Relaxed structures from a DFT study of Co on Zn's site at the intrinsic stacking fault on (111) in ZnSe (F-43m)

They can include metastable forms and reference structures, such as a clean host or a free molecule. Learned potentials proposed many of the starting structures, and made any amorphous part.

A guest at one site (CoSe96Zn95, net moment 3 μB), relaxed in r2SCAN:
192
Lattice="12.0207 -6.9402 0 0 13.8803 0 0 0 26.1967" pbc="T T T"
Se 6.01 -3.469 2.44
Se 10.018 -3.47 2.44
Se 0 0.001 2.408
Se 4.006 0.001 2.44
Se 8.014 0.001 2.44
Se 2.003 3.47 2.44
Se 6.01 3.471 2.44
Se 10.018 3.471 2.44
Se 0 6.941 2.44
Se 4.007 6.941 2.44
Se 8.015 6.941 2.44
Se 2.003 10.412 2.44
Zn 8.014 -4.626 3.258
Zn 1.998 -1.153 3.252
Zn 6.01 -1.156 3.257
Zn 10.017 -1.157 3.257
Zn 0 2.308 3.252
Zn 4.007 2.314 3.258
Zn 8.014 2.315 3.257
Zn 2.003 5.783 3.257
Zn 6.011 5.784 3.257
Zn 10.023 5.787 3.252
Zn 0 9.254 3.258
Zn 4.006 9.255 3.257
Se 8.014 -4.626 5.712
Se 2.001 -1.155 5.707
Se 6.01 -1.156 5.711
Se 10.017 -1.157 5.711
Se 0 2.312 5.707
Se 4.007 2.314 5.712
Se 8.014 2.314 5.711
Se 2.004 5.784 5.711
Se 6.011 5.785 5.711
Se 10.019 5.785 5.707
Se 0 9.254 5.712
Se 4.006 9.254 5.711
Zn 10.017 -5.783 6.528
Zn 4.005 -2.312 6.527
Zn 8.013 -2.313 6.529
Zn 2.003 1.157 6.528
Zn 6.011 1.158 6.529
Zn 10.018 1.157 6.529
Zn 0 4.626 6.526
Zn 4.007 4.628 6.529
Zn 8.016 4.628 6.526
Zn 2.003 8.097 6.529
Zn 6.01 8.098 6.529
Zn 0 11.568 6.528
Se 10.018 -5.783 8.982
Se 4.006 -2.312 8.981
Se 8.014 -2.313 8.983
Se 2.003 1.157 8.982
Se 6.011 1.158 8.983
Se 10.017 1.157 8.983
Se 0 4.626 8.981
Se 4.007 4.628 8.983
Se 8.015 4.628 8.981
Se 2.003 8.097 8.983
Se 6.01 8.098 8.983
Se 0 11.568 8.982
Zn 6.01 -3.469 9.805
Zn 10.017 -3.47 9.806
Zn 0 0.001 9.806
Zn 4.007 0.001 9.806
Zn 8.014 0.001 9.807
Zn 2.003 3.471 9.806
Zn 6.011 3.471 9.806
Zn 10.017 3.471 9.806
Zn 0 6.94 9.806
Zn 4.007 6.941 9.807
Zn 8.014 6.941 9.806
Zn 2.003 10.411 9.806
Se 6.01 -3.469 12.265
Se 10.017 -3.469 12.265
Se 0 0.001 12.265
Se 4.007 0.001 12.265
Se 8.014 0.001 12.266
Se 2.003 3.471 12.265
Se 6.011 3.471 12.265
Se 10.017 3.471 12.265
Se 0 6.94 12.265
Se 4.007 6.941 12.266
Se 8.014 6.941 12.265
Se 2.003 10.411 12.266
Zn 10.017 -5.783 13.091
Zn 4.007 -2.313 13.092
Zn 8.014 -2.313 13.091
Zn 2.003 1.157 13.091
Zn 6.01 1.158 13.091
Zn 10.017 1.157 13.091
Zn 0 4.627 13.092
Zn 4.007 4.627 13.091
Zn 8.014 4.627 13.092
Zn 2.003 8.098 13.091
Zn 6.01 8.098 13.091
Zn 0 11.568 13.091
Se 8.014 -2.313 15.55
Se 6.01 1.157 15.55
Se 10.017 1.158 15.55
Se 4.007 4.627 15.55
Se 2.003 8.098 15.55
Se 6.01 8.098 15.55
Se 10.017 -5.783 15.55
Se 4.007 -2.313 15.551
Se 2.003 1.157 15.55
Se 0 4.628 15.551
Se 8.013 4.627 15.551
Se 0 11.568 15.55
Zn 6.011 -3.47 16.371
Zn 10.017 -3.469 16.37
Zn 0 0.001 16.37
Zn 4.007 0.001 16.37
Zn 8.014 0.001 16.369
Zn 2.003 3.471 16.37
Zn 6.01 3.47 16.371
Zn 10.017 3.471 16.37
Zn 0 6.942 16.371
Zn 4.007 6.941 16.369
Zn 8.014 6.941 16.37
Zn 2.003 10.411 16.37
Se 6.012 -3.47 18.824
Se 10.017 -3.469 18.824
Se 0 0.001 18.823
Se 4.007 0 18.824
Se 8.014 0.001 18.823
Se 2.003 3.471 18.824
Se 6.009 3.47 18.824
Se 10.017 3.471 18.824
Se 0 6.943 18.824
Se 4.007 6.941 18.823
Se 8.014 6.94 18.824
Se 2.004 10.411 18.824
Zn 8.016 -4.627 19.644
Zn 2.003 -1.156 19.642
Zn 6.011 -1.156 19.641
Zn 10.017 -1.155 19.641
Zn 0 2.314 19.642
Zn 4.005 2.313 19.644
Zn 8.013 2.314 19.641
Zn 2.003 5.785 19.641
Zn 6.01 5.784 19.641
Zn 10.017 5.784 19.642
Zn 0 9.256 19.644
Zn 4.007 9.254 19.641
Se 8.017 -4.628 22.099
Se 2.003 -1.156 22.096
Se 6.011 -1.157 22.095
Se 10.017 -1.155 22.095
Se 0 2.314 22.096
Se 4.003 2.312 22.099
Se 8.013 2.314 22.095
Se 2.003 5.785 22.095
Se 6.009 5.783 22.095
Se 10.017 5.784 22.096
Se 0 9.258 22.099
Se 4.008 9.254 22.095
Zn 10.02 -5.785 22.92
Zn 4.007 -2.313 22.913
Zn 8.015 -2.313 22.913
Zn 2 1.155 22.921
Zn 6.009 1.157 22.913
Zn 10.017 1.158 22.913
Zn 0 4.627 22.913
Zn 4.006 4.627 22.913
Zn 8.014 4.627 22.913
Zn 2.004 8.099 22.913
Zn 6.011 8.097 22.913
Zn 0 11.571 22.921
Se 10.043 -5.798 25.377
Se 4.007 -2.313 25.366
Se 8.017 -2.315 25.367
Se 1.977 1.142 25.377
Se 6.006 1.156 25.367
Se 10.018 1.162 25.367
Se 0 4.628 25.366
Se 4.004 4.625 25.367
Se 8.014 4.627 25.366
Se 2.003 8.102 25.367
Se 6.014 8.096 25.367
Se 0 11.598 25.377
Zn 6.011 -3.47 26.183
Zn 10.02 -3.477 26.183
Co 0 0.001 26.184
Zn 3.999 0.002 26.183
Zn 8.014 0.001 26.183
Zn 2 3.463 26.182
Zn 6.01 3.471 26.183
Zn 10.022 3.477 26.182
Zn 0 6.941 26.183
Zn 4.007 6.941 26.183
Zn 8.022 6.942 26.182
Zn 1.998 10.417 26.183
